Relaxed structures from a DFT study of a free-standing (100) film of 6 cation layers cut from monoclinic (P21/c) Hf0.5Zr0.5O2; Hf and Zr in alternate planes, with 1 H2O taken up on each face per 27 Å² cell

They can include metastable forms, forms that only their symmetry keeps from distorting, and reference structures, such as a clean host or a free molecule. Many lattices were held, and may come from another functional. Learned potentials proposed many of the starting structures, and made any amorphous part.

A film (4 H, 6 Hf, 26 O and 6 Zr atoms), relaxed in r2SCAN+rVV10:
42
Lattice="5.2088 0 0 0 5.2685 0 0 0 31.4" pbc="T T F"
H 3.364 0.014 7.008
O 3.605 0.411 7.85
H 5.132 0.843 8.076
O 0.712 1.301 8.49
O 1.404 3.95 8.508
Zr 2.291 0.209 9.396
Hf 0.236 2.933 9.714
O 3.841 1.573 10.415
O 3.894 4.174 10.372
O 1.342 1.674 10.934
O 1.233 4.276 11.038
Zr 4.941 0.333 11.807
Hf 2.808 2.948 11.813
O 4.372 2.131 12.84
O 3.401 4.736 12.823
O 0.784 0.277 13.591
O 1.765 2.884 13.578
Hf 0.204 2.061 14.61
Zr 2.361 4.697 14.598
O 3.844 0.735 15.457
O 3.936 3.345 15.461
O 1.33 0.846 16.002
O 1.24 3.46 15.989
Zr 4.964 4.764 16.848
Hf 2.804 2.131 16.853
O 4.349 1.286 17.889
O 3.373 3.932 17.852
O 1.737 2.082 18.608
O 0.767 4.706 18.637
Hf 0.221 1.226 19.649
Zr 2.359 3.885 19.637
O 3.937 2.523 20.429
O 3.847 5.162 20.523
O 1.349 0.026 21.038
O 1.269 2.642 21.07
Zr 4.921 3.888 21.799
Hf 2.852 1.345 21.997
O 3.676 2.929 22.929
O 4.412 0.326 22.958
H 0.005 0.776 23.358
O 1.552 1.158 23.551
H 1.841 1.523 24.392

A film (4 H, 6 Hf, 26 O and 6 Zr atoms), relaxed in r2SCAN+rVV10:
42
Lattice="5.2088 0 0 0 5.2685 0 0 0 31.5" pbc="T T F"
H 3.414 0.503 7.018
O 3.657 0.165 7.885
H 5.205 4.974 8.082
O 1.373 1.849 8.51
O 0.781 4.498 8.476
Zr 2.323 0.402 9.405
Hf 0.27 2.932 9.748
O 3.917 1.635 10.396
O 3.922 4.225 10.45
O 1.32 4.272 10.962
O 1.349 1.663 11.061
Zr 4.977 0.328 11.834
Hf 2.837 2.988 11.85
O 4.373 2.11 12.87
O 3.43 4.743 12.882
O 0.804 0.269 13.617
O 1.765 2.91 13.605
Hf 0.221 2.058 14.637
Zr 2.379 4.698 14.643
O 3.867 0.731 15.501
O 3.956 3.343 15.491
O 1.351 0.846 16.025
O 1.259 3.456 16.035
Hf 2.829 2.13 16.88
Zr 4.985 4.761 16.893
O 4.389 1.306 17.913
O 3.408 3.913 17.9
O 1.785 2.061 18.649
O 0.815 4.723 18.669
Hf 0.222 1.243 19.678
Zr 2.355 3.857 19.684
O 3.857 5.184 20.455
O 3.966 2.517 20.557
O 1.309 0.018 21.119
O 1.257 2.618 21.078
Hf 2.86 1.258 21.777
Zr 4.915 3.982 22.097
O 4.028 0.242 22.984
O 3.337 2.891 23
H 2.549 3.351 23.415
O 1.023 3.786 23.641
H 0.782 4.185 24.482

A film (4 H, 6 Hf, 26 O and 6 Zr atoms), relaxed in r2SCAN+rVV10:
42
Lattice="5.2088 0 0 0 5.2685 0 0 0 31.4" pbc="T T F"
H 4.476 2.668 6.994
O 4.186 3.034 7.834
H 2.638 3.413 8.03
O 1.836 3.861 8.432
O 1.099 1.257 8.458
Hf 0.275 2.843 9.39
Zr 2.345 0.3 9.59
O 3.901 1.547 10.317
O 3.981 4.163 10.349
O 1.27 4.296 10.866
O 1.36 1.666 10.959
Hf 2.852 2.964 11.739
Zr 4.99 0.305 11.75
O 4.37 2.109 12.778
O 3.399 4.752 12.751
O 0.794 0.26 13.538
O 1.77 2.905 13.496
Hf 0.225 2.062 14.534
Zr 2.384 4.696 14.54
O 3.866 0.735 15.394
O 3.957 3.344 15.392
O 1.354 0.85 15.93
O 1.264 3.457 15.925
Hf 2.829 2.131 16.787
Zr 4.987 4.762 16.78
O 4.374 1.282 17.819
O 3.412 3.922 17.803
O 0.828 4.716 18.541
O 1.773 2.081 18.553
Hf 0.237 1.204 19.573
Zr 2.376 3.864 19.588
O 3.957 2.529 20.361
O 3.928 5.189 20.46
O 1.316 2.558 21.027
O 1.321 5.235 20.973
Hf 2.878 1.261 21.675
Zr 4.931 3.793 22.019
O 3.982 2.343 22.912
O 3.388 4.964 22.947
H 2.603 4.488 23.341
O 1.055 4.03 23.54
H 0.812 3.692 24.406
